Relaxed point defects in In2TeS5 (P1)

Each is one defect in a periodic cell, named by the atoms that it adds and removes. Nearby atoms may have rearranged, and its site needn't be the most stable one. Unless it was free, the lattice is the bulk crystal's, which may come from another functional.

One interstitial Cu atom (CuIn12S30Te6, charge -1), loosely relaxed in r2SCAN+rVV10:
49
Lattice="10.0106 5.6549 -0.526 -0.0826 11.6825 -0.2113 -4.9748 -1.1355 11.5164" pbc="T T T"
In 7.008 11.481 -0.226
S 2.457 3.707 -0.082
In 0.159 11.645 -0.075
In 3.787 5.745 0.147
Te 4.392 13.473 0.996
Te 7.889 7.869 1.144
S 8.91 10.047 1.232
Te 1.256 8.094 1.456
S 2.198 10.289 1.538
S 5.966 5.165 1.559
S 6.544 12.687 1.927
S 3.187 6.936 2.319
S -0.177 0.974 2.401
Cu 5.569 4.435 3.63
S 4.328 14.075 3.774
S 7.783 8.144 3.866
S 1.03 8.374 4.241
S 7.583 15.642 4.322
S 4.296 9.898 4.526
In 5.662 12.048 4.462
S 0.948 4.138 4.669
In 2.255 6.25 4.771
In -0.965 0.436 5.062
S 4.624 5.769 5.341
In 5.774 7.924 5.255
S 1.288 11.766 5.337
In 2.446 2.251 5.454
S -2.093 5.882 5.698
In -0.912 7.959 5.674
S 4.659 12.498 6.923
Te 3.794 10.339 7.085
S 1.244 6.671 7.205
Te 0.473 4.438 7.386
S -2.036 0.924 7.457
Te -2.953 10.422 7.459
S 5.715 8.957 7.571
S 2.483 3.231 7.758
S -0.99 9.15 7.927
S 4 10.662 9.791
S 0.651 4.737 9.948
S -2.769 10.855 10.07
S 3.816 6.419 10.195
S 0.57 12.293 10.245
In 5.153 8.557 10.422
S -2.739 6.559 10.629
S 4.129 14.026 10.592
In -1.54 8.789 10.781
S 0.804 8.284 10.936
In 1.821 2.766 11.059

One interstitial Cu atom (CuIn12S30Te6, atomic moments summing to 0.6 μB), loosely relaxed in r2SCAN+rVV10:
49
Lattice="10.0106 5.6549 -0.526 -0.0826 11.6825 -0.2113 -4.9748 -1.1355 11.5164" pbc="T T T"
In 6.995 11.503 -0.263
In 0.232 11.644 -0.059
In 3.714 5.707 0.055
Te 4.431 13.557 0.978
Te 7.94 7.858 1.099
S 8.922 10.014 1.226
Te 1.262 8.068 1.444
S 5.665 4.62 1.536
S 2.245 10.227 1.526
S 6.485 12.639 1.915
S 3.164 6.832 2.272
S -0.162 0.948 2.413
Cu 5.573 4.401 3.75
S 7.754 8.147 3.847
S 4.296 14.073 3.809
S 1.041 8.379 4.204
S 7.607 15.691 4.361
S 4.264 9.931 4.564
In 5.634 12.08 4.556
S 0.92 4.164 4.782
In 2.262 6.273 4.782
In -0.966 0.501 5.118
In 5.765 7.962 5.264
S 4.621 5.8 5.361
S 1.279 11.77 5.369
In 2.428 2.251 5.527
S -2.075 5.899 5.591
In -0.909 7.987 5.65
S 4.637 12.528 6.976
Te 3.773 10.357 7.105
S 1.27 6.752 7.219
Te 0.481 4.538 7.429
S -2.033 0.965 7.499
Te -2.918 10.453 7.492
S 5.703 8.997 7.58
S 2.467 3.282 7.826
S -0.951 9.164 7.909
S 4.016 10.692 9.831
S 0.699 4.882 10.043
S -2.683 10.825 10.112
S 3.861 6.402 10.184
S 0.529 12.352 10.231
In 5.156 8.555 10.39
S -2.776 6.527 10.576
S 4.167 14.041 10.596
In -1.515 8.696 10.73
In 1.875 2.822 10.867
S 0.851 8.28 10.9
S -2.486 2.507 11.199

One interstitial Cu atom (CuIn12S30Te6, charge +2, atomic moments summing to 0.8 μB), loosely relaxed in r2SCAN+rVV10:
49
Lattice="10.0106 5.6549 -0.526 -0.0826 11.6825 -0.2113 -4.9748 -1.1355 11.5164" pbc="T T T"
In 6.989 11.401 -0.351
In 3.541 5.763 -0.136
In 0.286 11.606 -0.023
Te 4.435 13.645 0.938
Te 7.998 7.856 1.046
S 8.955 10.023 1.17
Te 1.245 8.014 1.464
S 5.596 4.094 1.577
S 2.273 10.137 1.554
S 6.267 12.354 1.869
S 3.133 6.654 2.196
S -0.101 0.982 2.416
Cu 5.485 4.261 3.813
S 7.739 8.169 3.807
S 4.161 14.015 3.8
S 1.091 8.307 4.193
S 7.585 15.753 4.363
S 4.25 9.879 4.528
In 5.622 12.02 4.556
In 2.25 6.191 4.796
S 0.894 4.073 4.956
In -0.956 0.565 5.094
In 5.778 7.924 5.233
S 4.62 5.726 5.397
S 1.248 11.674 5.378
In 2.359 13.794 5.521
S -2.063 5.918 5.552
In -0.905 8.008 5.626
S 4.548 12.483 6.92
Te 3.715 10.267 7.057
S 1.299 6.764 7.251
S -2.004 1.032 7.497
Te 0.467 4.586 7.452
S 5.673 8.967 7.539
Te -2.839 10.514 7.542
S -0.857 9.225 7.847
S 2.472 3.346 7.936
S 3.995 10.661 9.763
S 3.919 6.347 10.159
S -2.589 10.781 10.184
S 0.507 12.332 10.201
S 0.737 4.897 10.27
In 5.169 8.524 10.326
S -2.889 6.543 10.503
In 1.941 2.76 10.584
In -1.494 8.606 10.744
S 4.202 14.002 10.68
S 0.87 8.17 10.789
S -2.437 2.474 10.993

One interstitial Fe atom (FeIn12S30Te6, charge +2, atomic moments summing to 3.7 μB), loosely relaxed in r2SCAN+rVV10:
49
Lattice="10.0106 5.6549 -0.526 -0.0826 11.6825 -0.2113 -4.9748 -1.1355 11.5164" pbc="T T T"
In 6.931 11.447 -0.326
In 3.442 5.783 -0.165
In 0.16 11.637 -0.057
Te 4.4 13.601 1.036
Te 7.942 7.9 1.072
S 8.899 10.063 1.185
Te 1.191 8.07 1.483
S 2.208 10.206 1.547
S 5.448 4.195 1.597
S 6.327 12.431 1.913
S 3.102 6.731 2.168
S -0.13 1.031 2.389
Fe 5.64 4.338 3.807
S 7.777 8.218 3.836
S 4.299 14.053 3.863
S 1.101 8.354 4.214
S 7.703 15.729 4.322
S 4.272 9.91 4.533
In 5.677 12.008 4.589
In 2.253 6.223 4.756
S 0.982 4.069 4.926
In -0.914 0.607 5.088
S 4.645 5.812 5.329
In 5.82 8 5.266
S 1.295 11.721 5.333
S -2.017 5.918 5.622
In 2.449 13.819 5.557
In -0.827 7.988 5.725
S 4.57 12.489 6.949
Te 3.694 10.293 7.075
S 1.332 6.763 7.23
Te 0.479 4.582 7.436
S -1.996 1.044 7.489
S 5.657 9.003 7.574
Te -2.841 10.533 7.579
S -0.853 9.265 7.906
S 2.458 3.345 7.984
S 3.934 10.682 9.766
S 0.627 4.932 10.207
S 3.813 6.392 10.166
S -2.698 10.783 10.152
In 5.104 8.55 10.345
S 0.424 12.352 10.271
S -2.976 6.594 10.51
In 1.806 2.812 10.683
S 4.071 14.031 10.745
S 0.816 8.216 10.812
In -1.55 8.631 10.775
S -2.525 2.471 11.096

One interstitial Fe atom (FeIn12S30Te6, charge +4, atomic moments summing to 2.2 μB), loosely relaxed in r2SCAN+rVV10:
49
Lattice="10.0106 5.6549 -0.526 -0.0826 11.6825 -0.2113 -4.9748 -1.1355 11.5164" pbc="T T T"
S 8.996 15.185 -0.569
In 6.951 11.426 -0.346
In 0.138 11.652 -0.051
Te 7.985 7.969 1.115
Te 4.395 13.654 1.056
S 8.918 10.156 1.161
Te 1.19 8.063 1.562
S 2.191 10.23 1.571
S 5.595 4.13 1.735
S 6.248 12.347 1.911
S 3.11 6.706 2.145
S -0.081 1.111 2.395
Fe 5.635 4.314 3.897
S 7.836 8.3 3.866
S 4.308 14.141 3.859
S 1.165 8.361 4.224
S 7.715 15.783 4.236
S 4.295 9.876 4.506
In 5.724 11.96 4.54
In 2.315 6.2 4.678
S 1.013 4.069 4.957
In -0.905 0.637 5.052
S 1.335 11.724 5.217
S 4.699 5.771 5.331
In 5.877 7.985 5.283
S -1.957 5.931 5.624
In 2.509 13.801 5.61
In -0.749 7.996 5.78
S 4.578 12.498 6.864
Te 3.687 10.281 7.034
S 1.379 6.805 7.222
Te 0.498 4.637 7.397
S -1.921 1.098 7.496
S 5.647 9.007 7.564
Te -2.765 10.587 7.603
S -0.743 9.365 7.868
S 2.508 3.414 7.986
S 3.924 10.714 9.705
S 3.793 6.418 10.203
S -2.694 10.768 10.151
S 0.631 4.899 10.276
In 5.108 8.576 10.325
S 0.407 12.329 10.297
In 1.841 2.758 10.452
S -3.028 6.624 10.512
S 0.808 8.194 10.709
In -1.572 8.618 10.852
S -2.516 2.472 11.05
In -1.602 4.686 11.252

One interstitial Fe atom (FeIn12S30Te6, atomic moments summing to 3.7 μB), loosely relaxed in r2SCAN+rVV10:
49
Lattice="10.0106 5.6549 -0.526 -0.0826 11.6825 -0.2113 -4.9748 -1.1355 11.5164" pbc="T T T"
In 7.009 11.479 -0.228
In 0.158 11.651 -0.078
In 3.684 5.752 0.095
Te 4.357 13.442 0.928
Te 7.926 7.9 1.131
S 8.934 10.063 1.221
Te 1.206 8.115 1.469
S 2.183 10.296 1.543
S 5.9 5.115 1.561
S 6.496 12.67 1.914
S 3.139 6.912 2.287
S -0.153 0.997 2.393
Fe 5.616 4.34 3.654
S 4.333 14.071 3.841
S 7.809 8.173 3.856
S 1.058 8.376 4.266
S 7.651 15.649 4.281
S 4.305 9.879 4.493
In 5.687 12.016 4.458
S 0.98 4.098 4.757
In 2.249 6.228 4.763
In -0.931 0.475 5.048
S 4.658 5.765 5.326
In 5.815 7.943 5.252
S 1.31 11.75 5.329
In 2.415 13.898 5.389
S -2.066 5.876 5.706
In -0.863 7.934 5.725
S 4.616 12.464 6.894
Te 3.747 10.299 7.044
S 1.293 6.679 7.214
S -2.018 0.945 7.449
Te 0.463 4.468 7.416
Te -2.919 10.448 7.526
S 5.685 8.958 7.557
S 2.448 3.245 7.88
S -0.936 9.189 7.926
S 3.963 10.665 9.758
S 0.616 4.835 10.001
S -2.742 10.836 10.077
S 3.82 6.418 10.184
S 0.529 12.325 10.247
In 5.134 8.566 10.383
S -2.82 6.589 10.624
S 4.105 14.04 10.616
In -1.53 8.755 10.814
S 0.819 8.28 10.91
In 1.799 2.815 10.977
S -2.516 2.543 11.283

One interstitial Fe atom (FeIn12S30Te6, charge -2), loosely relaxed in r2SCAN+rVV10:
49
Lattice="10.0106 5.6549 -0.526 -0.0826 11.6825 -0.2113 -4.9748 -1.1355 11.5164" pbc="T T T"
S 5.601 9.687 -0.108
In 0.118 11.676 -0.121
In 3.694 5.655 0.049
In 6.855 11.783 0.114
Te 7.868 7.939 1.186
S 8.844 10.136 1.287
Te 1.248 8.041 1.369
Te 4.231 13.79 1.393
S 6.142 5.074 1.529
S 2.077 10.237 1.523
S 3.24 6.91 2.185
S 7.223 12.998 2.348
S -0.152 1.062 2.35
Fe 6.094 14.893 2.639
S 7.855 8.254 3.927
S 7.678 15.597 4.03
S 1.082 8.232 4.172
In 5.946 11.684 4.307
S 5.016 14.002 4.34
S 4.357 9.723 4.448
S 1.256 3.961 4.587
In 2.389 6.183 4.741
In -0.915 0.473 4.935
S 4.728 5.712 5.22
S 1.349 11.753 5.218
In 2.69 13.788 5.345
In 5.886 7.82 5.366
In -0.968 7.843 5.454
S -2.063 5.841 6.213
S 4.535 12.335 6.896
Te 3.625 10.22 6.95
S 1.343 6.572 7.128
Te 0.525 4.366 7.199
Te -3.052 10.3 7.188
S -2.05 0.804 7.317
S 5.562 8.946 7.622
S -1.043 9.125 7.735
S 2.494 3.172 7.834
S 3.563 10.685 9.717
S 0.495 4.771 9.84
S -2.857 10.852 10.002
S 3.704 6.477 10.254
In 4.913 8.736 10.38
S -2.801 6.567 10.524
S 4.084 14.044 10.54
S 0.289 12.463 10.634
In -1.65 8.814 10.677
In 1.792 2.876 10.87
S -2.769 2.625 11.291

One interstitial Fe atom (FeIn12S30Te6, charge -1, atomic moments summing to 2.9 μB), loosely relaxed in r2SCAN+rVV10:
49
Lattice="10.0106 5.6549 -0.526 -0.0826 11.6825 -0.2113 -4.9748 -1.1355 11.5164" pbc="T T T"
S 2.469 3.694 -0.164
In 7.035 11.476 -0.197
In 0.183 11.643 -0.067
In 3.765 5.744 0.127
Te 4.406 13.454 0.954
Te 7.91 7.889 1.161
S 8.949 10.06 1.234
Te 1.219 8.087 1.442
S 5.942 5.149 1.52
S 2.18 10.271 1.549
S 6.545 12.685 1.944
S 3.148 6.921 2.299
S -0.173 0.967 2.413
Fe 5.613 4.336 3.626
S 4.314 14.04 3.817
S 7.794 8.179 3.876
S 1.009 8.366 4.217
S 7.597 15.661 4.296
S 4.278 9.868 4.509
In 5.659 12.005 4.472
S 0.974 4.116 4.698
In 2.246 6.25 4.762
In -0.959 0.474 5.092
S 4.645 5.761 5.256
In 5.79 7.929 5.27
In 2.384 13.915 5.335
S 1.291 11.761 5.356
S -2.095 5.879 5.724
In -0.93 7.966 5.665
S 4.62 12.482 6.925
Te 3.773 10.319 7.076
S 1.278 6.701 7.19
Te 0.482 4.48 7.388
S -2.053 0.944 7.466
Te -2.949 10.425 7.479
S 5.69 8.951 7.576
S 2.473 3.259 7.82
S -0.991 9.134 7.927
S 3.991 10.666 9.784
S 0.63 4.818 9.938
S -2.737 10.862 10.102
S 3.834 6.42 10.21
S 0.577 12.304 10.252
In 5.16 8.563 10.414
S -2.762 6.562 10.611
S 4.124 14.039 10.565
In -1.549 8.774 10.802
S 0.807 8.297 10.945
In 1.812 2.817 10.991

One interstitial Fe atom (FeIn12S30Te6, charge +1, atomic moments summing to 4.4 μB), loosely relaxed in r2SCAN+rVV10:
49
Lattice="10.0106 5.6549 -0.526 -0.0826 11.6825 -0.2113 -4.9748 -1.1355 11.5164" pbc="T T T"
In 6.973 11.447 -0.262
In 0.149 11.621 -0.052
In 3.59 5.732 0.059
Te 4.296 13.39 0.895
Te 7.92 7.884 1.092
S 8.904 10.047 1.201
Te 1.174 8.09 1.468
S 2.168 10.269 1.529
S 5.752 4.884 1.658
S 6.414 12.61 1.903
S 3.115 6.87 2.263
S -0.161 1.001 2.397
Fe 5.638 4.333 3.786
S 7.787 8.184 3.836
S 4.285 14.111 3.813
S 7.697 15.645 4.24
S 1.054 8.366 4.26
In 5.676 12 4.432
S 4.265 9.891 4.48
In 2.218 6.222 4.762
S 0.964 4.077 4.854
In -0.936 0.522 5.062
In 5.809 7.989 5.239
S 4.637 5.796 5.337
S 1.301 11.749 5.328
In 2.428 13.878 5.492
S -2.08 5.874 5.696
In -0.848 7.911 5.746
S 4.592 12.485 6.852
Te 3.717 10.306 7.036
S 1.295 6.7 7.245
S -2.036 0.955 7.45
Te 0.462 4.497 7.463
S 5.665 8.986 7.542
Te -2.913 10.457 7.57
S -0.918 9.207 7.916
S 2.447 3.283 7.958
S 3.938 10.663 9.745
S 0.622 4.851 10.121
S -2.748 10.796 10.084
S 3.819 6.393 10.175
S 0.486 12.303 10.239
In 5.11 8.556 10.363
S -2.886 6.571 10.6
S 4.073 14.015 10.671
In -1.543 8.692 10.808
S 0.812 8.238 10.867
In 1.773 2.78 10.956
S -2.534 2.499 11.187

One interstitial Fe atom (FeIn12S30Te6, charge +3, atomic moments summing to 4.4 μB), loosely relaxed in r2SCAN+rVV10:
49
Lattice="10.0106 5.6549 -0.526 -0.0826 11.6825 -0.2113 -4.9748 -1.1355 11.5164" pbc="T T T"
In 3.409 5.854 -0.25
In 6.979 11.432 -0.302
In 0.212 11.649 -0.015
Te 7.937 7.897 1.048
Te 4.469 13.742 0.984
S 8.906 10.06 1.199
Te 1.172 8.08 1.474
S 5.545 4.239 1.604
S 2.222 10.199 1.584
S 6.264 12.407 1.908
S 3.072 6.705 2.133
S -0.145 1.036 2.415
S 7.729 8.215 3.825
Fe 5.558 4.185 3.895
S 4.264 13.985 3.932
S 1.069 8.34 4.19
S 7.622 15.725 4.363
S 4.225 9.868 4.555
In 5.675 11.92 4.636
In 2.211 6.195 4.694
S 0.956 4.033 4.928
In -0.955 0.617 5.074
S 4.618 5.76 5.298
In 5.798 7.971 5.273
S 1.235 11.674 5.364
S -1.994 5.904 5.578
In 2.376 13.763 5.618
In -0.84 7.998 5.746
S 4.525 12.454 6.951
Te 3.662 10.245 7.109
S 1.335 6.785 7.193
Te 0.468 4.617 7.414
S -2.001 1.073 7.493
S 5.633 8.969 7.579
Te -2.818 10.571 7.676
S -0.828 9.294 7.915
S 2.494 3.425 7.952
S 3.963 10.687 9.777
S 0.643 4.96 10.215
S 3.857 6.388 10.173
S -2.616 10.824 10.23
S 0.473 12.4 10.264
In 5.134 8.552 10.369
In 1.891 2.856 10.517
S -2.986 6.658 10.478
S 4.127 14.049 10.699
S 0.857 8.215 10.766
In -1.506 8.638 10.83
S -2.475 2.51 11.01

One interstitial Fe atom (FeIn12S30Te6, charge -3, atomic moments summing to 1.3 μB), loosely relaxed in r2SCAN+rVV10:
49
Lattice="10.0106 5.6549 -0.526 -0.0826 11.6825 -0.2113 -4.9748 -1.1355 11.5164" pbc="T T T"
In 0.219 11.614 -0.022
In 6.83 11.672 0.026
S 5.487 9.645 0.232
In 3.774 4.983 0.456
Te 1.168 7.906 1.101
Te 7.919 7.879 1.14
S 8.973 10.039 1.21
Te 4.358 13.997 1.331
S 6.3 5.129 1.547
S 1.974 10.036 1.602
S 3.081 6.705 2.101
S 7.329 12.787 2.217
S -0.132 1.021 2.399
Fe 6.362 14.878 2.548
S 7.882 8.283 3.911
S 4.445 9.947 4.201
S 1.191 8.208 4.322
In 6 11.955 4.26
S 4.839 14.186 4.258
S -1.918 9.832 4.397
S 1.169 4.004 4.702
In 2.376 6.148 4.837
In -0.968 0.455 4.986
S 1.355 11.806 5.091
S 4.751 5.767 5.208
In 5.886 7.893 5.276
In 2.626 13.857 5.394
In -0.715 7.94 5.815
S -2.19 6.099 6.396
Te 3.509 10.252 6.567
S 4.375 12.361 6.917
S -2.07 0.849 7.338
S 1.311 6.539 7.331
Te 0.364 4.387 7.434
S 5.442 9.057 7.418
Te -3.064 10.362 7.358
S 2.313 3.119 7.932
S -0.994 9.297 8
S 3.366 10.484 9.586
S 0.285 4.709 10.011
S 3.679 6.313 10.239
In 4.809 8.639 10.289
S -2.924 6.693 10.377
S -2.683 11.03 10.38
S 4.158 14.048 10.394
S -2.847 2.739 10.521
S 0.414 12.515 10.57
In -1.658 8.833 10.721
In 1.905 2.951 10.84

One interstitial Fe atom (FeIn12S30Te6, charge -4), loosely relaxed in r2SCAN+rVV10:
49
Lattice="10.0106 5.6549 -0.526 -0.0826 11.6825 -0.2113 -4.9748 -1.1355 11.5164" pbc="T T T"
In 3.468 9.79 -0.278
S 8.792 15.79 -0.191
In 0.672 11.751 0.137
In 7.373 11.215 0.299
S 5.745 9.382 0.434
Te 4.829 14.099 0.584
S 5.961 4.809 1.213
Te 8.077 7.559 1.332
Te 1.001 7.829 1.579
S 6.787 13.183 1.622
S -0.414 4.997 1.781
Fe 8.004 5.097 1.825
S 2.063 9.997 1.858
S 2.997 6.575 2.002
S -0.034 0.724 2.718
S 3.641 13.118 3.339
S 7.913 7.977 4.143
S -1.91 10.083 4.085
S 0.904 7.981 4.189
S 7.701 11.407 4.425
S 4.316 9.361 4.543
In 5.292 11.785 4.58
S 1.229 4.005 4.768
S 4.706 5.514 4.9
In 2.425 6.225 5.055
In -1.368 7.944 5.312
In -0.937 0.318 5.641
In 5.969 7.486 5.589
In 2.691 13.765 5.57
S 1.141 12.059 6.456
S 4.744 12.806 6.782
Te 6.391 15.347 6.787
Te 3.435 9.695 6.92
Te 0.297 4.591 7.066
S 2.259 7.649 7.253
S -2.484 0.306 7.631
S 5.631 8.971 7.626
S -1.472 8.623 7.696
S 2.583 3.931 7.76
S 3.479 10.436 9.612
S 0.41 5.472 9.75
S 0.584 12.907 9.813
In 1.838 3.413 10.146
S 4.14 6.415 10.435
In 5.163 8.741 10.441
S -3.105 6.843 10.477
S -2.17 10.89 10.554
S -2.416 2.696 10.746
In -1.556 4.922 11.068

One interstitial Ni atom (In12NiS30Te6, charge +2, atomic moments summing to 1.8 μB), loosely relaxed in r2SCAN+rVV10:
49
Lattice="10.0106 5.6549 -0.526 -0.0826 11.6825 -0.2113 -4.9748 -1.1355 11.5164" pbc="T T T"
In 7.025 11.565 -0.299
In 3.639 5.911 -0.102
In 0.382 11.758 -0.052
Te 7.921 7.961 0.721
S 8.82 10.091 1.221
Te 4.543 13.856 1.156
Te 1.309 8.159 1.483
S 5.705 4.313 1.568
S 2.323 10.299 1.567
S 6.36 12.491 1.966
S 3.229 6.852 2.22
S -0.119 1.241 2.307
S 6.816 7 3.361
Ni 5.697 4.84 3.785
S 4.395 14.311 3.919
S 1.08 8.362 4.208
S 7.601 15.64 4.391
S 4.353 9.937 4.61
In 5.653 12.156 4.604
In -0.977 0.491 4.795
In 2.271 6.256 4.779
S 0.849 4.151 4.904
S 1.265 11.781 5.17
In 5.804 7.931 5.438
In 2.367 13.911 5.364
S 4.541 5.776 5.613
S -2.074 5.892 5.648
In -0.834 7.941 5.754
S 4.507 12.613 6.919
Te 3.762 10.385 7.084
S 1.275 6.789 7.233
S -1.923 1.168 7.274
Te -2.751 10.622 7.448
Te 0.442 4.597 7.453
S 5.771 9.18 7.627
S -0.783 9.373 7.844
S 2.436 3.341 7.874
S 4.039 10.865 9.827
S 4.032 6.55 10.012
S -2.525 10.954 10.143
S 0.791 5.004 10.189
S 0.536 12.452 10.326
In 5.232 8.765 10.368
S -2.801 6.676 10.518
In 1.982 2.861 10.569
S 0.923 8.352 10.645
S 4.253 14.174 10.69
In -1.466 8.775 10.76
S -2.43 2.639 11.193

One interstitial Ni atom (In12NiS30Te6, charge +4), loosely relaxed in r2SCAN+rVV10:
49
Lattice="10.0106 5.6549 -0.526 -0.0826 11.6825 -0.2113 -4.9748 -1.1355 11.5164" pbc="T T T"
In 6.49 11.16 -0.405
Ni 6.74 5.629 -0.067
S 8.103 15.646 0.049
In 3.219 5.815 0.13
S 5.051 8.939 0.12
In 0.052 11.487 0.189
S 8.831 10.276 0.575
Te 8.204 8.022 1.225
S 5.376 4.676 1.338
Te 4.682 13.978 1.255
S 2.006 10.23 1.618
S 6.522 12.509 1.78
Te 1.11 8.088 2.064
S 0.204 1.359 2.412
S 3.027 6.747 2.405
S 5.017 14.266 4.164
S 4.868 9.836 4.286
In 6.064 12.053 4.572
S 1.544 4.22 4.683
S 1.714 8.516 4.665
S 1.822 11.999 4.804
S -1.64 2.743 4.862
S 5.235 5.82 4.941
S -1.797 10.059 4.906
S -1.409 6.093 5.051
In 2.893 6.344 5.328
In -0.508 0.59 5.414
In 6.345 7.888 5.656
In 3.087 13.915 5.667
In -0.323 8.123 6.007
Te 3.504 10.276 6.278
Te 0.085 4.528 6.545
S 4.964 12.096 6.956
Te -2.984 10.359 7.128
S 1.335 6.435 7.395
S 4.671 8.36 7.501
S -1.822 0.769 7.692
S 2.312 3.216 7.972
S -1.166 8.979 8.164
S 2.956 10.855 9.236
In 2.226 13.268 9.601
In 5.115 9.526 9.773
S -3.215 10.644 10.002
S 0.021 12.214 10.374
S -2.728 2.821 10.523
S 3.236 5.898 10.516
S 0.242 5.924 10.646
In -2.218 8.492 10.604
S -3.689 6.453 10.973

One interstitial Ni atom (In12NiS30Te6, atomic moments summing to 1.7 μB), loosely relaxed in r2SCAN+rVV10:
49
Lattice="10.0106 5.6549 -0.526 -0.0826 11.6825 -0.2113 -4.9748 -1.1355 11.5164" pbc="T T T"
In 7.039 11.443 -0.223
In 0.209 11.643 -0.091
In 3.765 5.687 0.152
Te 4.361 13.376 0.921
Te 7.929 7.874 1.049
S 8.951 10.019 1.198
Te 1.248 8.076 1.436
S 2.23 10.257 1.543
S 5.916 4.923 1.611
S 6.481 12.617 1.933
S 3.159 6.871 2.312
S -0.164 0.973 2.372
Ni 5.526 4.448 3.713
S 7.733 8.161 3.806
S 4.309 14.153 3.839
S 1.034 8.376 4.243
S 7.55 15.686 4.299
S 4.265 9.916 4.524
In 5.65 12.069 4.468
S 0.901 4.133 4.817
In 2.218 6.245 4.816
In -0.989 0.514 5.055
In 5.775 7.95 5.253
S 1.267 11.785 5.293
S 4.612 5.777 5.397
In 2.466 2.251 5.597
S -2.101 5.895 5.686
In -0.927 7.966 5.656
S 4.587 12.515 6.897
Te 3.742 10.344 7.06
S 1.276 6.727 7.254
S -2.047 0.977 7.454
Te 0.479 4.513 7.465
S 5.687 9 7.543
Te -2.928 10.46 7.495
S 2.452 3.257 7.882
S -0.947 9.198 7.859
S 4 10.696 9.779
S 0.707 4.829 10.082
S 3.882 6.425 10.146
S -2.7 10.815 10.066
In 5.185 8.591 10.342
S 0.57 12.283 10.264
S -2.744 6.529 10.627
S 4.175 14.021 10.569
S 0.854 8.26 10.81
In -1.505 8.732 10.817
In 1.862 2.763 10.992
S -2.494 2.523 11.294

One interstitial Ni atom (In12NiS30Te6, charge -2), loosely relaxed in r2SCAN+rVV10:
49
Lattice="10.0106 5.6549 -0.526 -0.0826 11.6825 -0.2113 -4.9748 -1.1355 11.5164" pbc="T T T"
S 8.752 15.211 -0.331
In 3.401 5.538 0.011
In 0.008 11.626 0.008
S 2.449 11.282 1.022
S 8.721 10.215 1.25
S 5.3 4.071 1.438
Te 1.068 7.895 1.431
Te 7.895 8.018 1.423
Te 4.062 13.646 1.621
S 6.099 12.383 1.88
S 3.221 6.892 2.113
S -0.078 1.217 2.468
S 1.373 8.468 4.215
S -1.978 10.264 4.525
S 5.129 14.348 4.547
S -1.924 2.804 4.587
S 4.573 9.974 4.568
In 2.571 6.361 4.734
S 1.449 4.115 4.788
In 5.95 12.059 4.804
In -0.596 0.711 5.091
S 4.948 5.938 5.09
S 1.669 11.953 5.315
In 6.069 8.037 5.41
S -1.679 6.025 5.468
In -0.666 8.219 5.495
In 2.961 13.995 5.588
Te -2.91 10.522 6.973
Te 3.7 10.241 7.076
S 1.548 6.712 7.245
S 4.766 12.319 7.177
Te 0.676 4.551 7.298
S -1.879 1.023 7.395
S 5.581 8.886 7.751
S -1.031 9.194 7.764
S 2.594 3.306 8.068
S -3.194 10.605 9.646
S 3.555 10.555 9.741
S 0.123 12.125 9.796
S 0.391 4.654 10.014
S 3.562 6.357 10.41
In 4.829 8.536 10.437
S -3.096 6.408 10.544
In -1.827 8.586 10.617
In 1.49 2.495 10.691
S 0.54 8.093 10.862
In 1.399 10.343 11.03
Ni -1.742 11.669 11.027
S -2.848 2.31 11.356

One interstitial Ni atom (In12NiS30Te6, charge -4), loosely relaxed in r2SCAN+rVV10:
49
Lattice="10.0106 5.6549 -0.526 -0.0826 11.6825 -0.2113 -4.9748 -1.1355 11.5164" pbc="T T T"
S 8.559 15.187 -0.181
In 3.284 5.398 -0.013
In -0.097 11.533 -0.02
S 2.337 11.113 1.064
S 8.687 10.188 1.165
Te 0.905 7.77 1.349
S 5.159 3.935 1.47
Te 7.88 7.987 1.468
Te 4.048 13.461 1.663
S 6.099 12.23 1.832
S 3.078 6.811 2.024
S -0.105 1.162 2.434
S 1.195 8.454 3.969
S -1.771 2.994 4.544
S 5.179 6.117 4.617
S 4.749 10.066 4.573
S -1.797 10.485 4.552
S 5.31 14.361 4.596
In 2.742 6.59 4.809
S 1.748 4.249 4.89
In -0.473 0.959 5.21
S 1.788 12.11 5.237
In 6.13 12.12 5.177
In 6.255 8.13 5.426
S -1.497 6.061 5.618
In 3.209 14.021 5.854
In -0.083 8.049 6.019
Te -2.933 10.641 6.679
Te 3.58 10.165 6.997
S 2.195 7.575 7.105
Te 0.598 4.33 7.168
S 4.791 12.339 7.309
S -1.862 1.15 7.415
S 5.512 8.896 7.732
S -1.175 9.323 7.808
S 2.634 3.407 8.199
S -3.36 10.547 9.641
S 3.371 10.439 9.653
S -0.043 12.054 9.806
S 0.195 4.506 9.963
In 4.677 8.417 10.337
S -3.176 6.273 10.445
S 3.397 6.256 10.424
In -2.009 8.5 10.585
In 1.351 2.429 10.68
S 0.379 7.998 10.761
In 1.228 10.25 10.972
Ni -1.887 11.525 11.098
S -3.01 2.198 11.351

One interstitial Ni atom (In12NiS30Te6, charge -3, atomic moments summing to 1 μB), relaxed in r2SCAN+rVV10:
49
Lattice="10.0106 5.6549 -0.526 -0.0826 11.6825 -0.2113 -4.9748 -1.1355 11.5164" pbc="T T T"
In 6.803 11.436 -0.412
In 6.65 3.96 -0.187
In 0.086 0.074 0.012
S 2.185 3.75 0.165
In 3.557 5.755 0.154
Te 4.208 13.392 0.865
Te 7.979 7.966 1.249
S 8.802 10.161 1.163
Te 1.204 8.16 1.685
S 2.192 10.31 1.664
S 6.319 12.544 1.75
S 5.725 5.018 1.858
S -0.018 1.109 2.285
S 3.142 6.898 2.35
S 8.109 15.58 3.404
S 4.432 14.099 3.723
S 8.012 8.087 3.884
Ni 5.971 4.244 4.037
S 1.294 8.467 4.404
S 4.687 9.828 4.535
In 5.815 12.102 4.639
S 1.194 4.068 4.874
In 2.332 6.284 4.932
S -1.826 5.917 5.13
In -0.783 0.34 5.156
S 4.712 5.799 5.31
S 1.56 11.838 5.319
In -0.934 8.126 5.41
In 6.215 7.786 5.606
In 2.866 13.896 5.664
Te 6.435 15.539 6.643
Te 3.681 10.098 6.849
S 5.201 13.23 6.887
S -2.05 0.637 7.303
Te 0.481 4.45 7.345
S 1.306 6.647 7.316
S -1.448 8.913 7.701
S 5.827 9.174 7.669
S 2.42 3.272 8.059
S 3.73 10.687 9.632
S -2.916 10.807 10.027
S 0.49 4.734 10.128
S 3.661 6.505 10.126
In 5.012 8.633 10.193
S 0.383 12.431 10.193
S 0.567 8.266 10.744
S -3.005 6.562 10.752
In -1.775 8.785 10.841
S 3.971 14.104 10.777
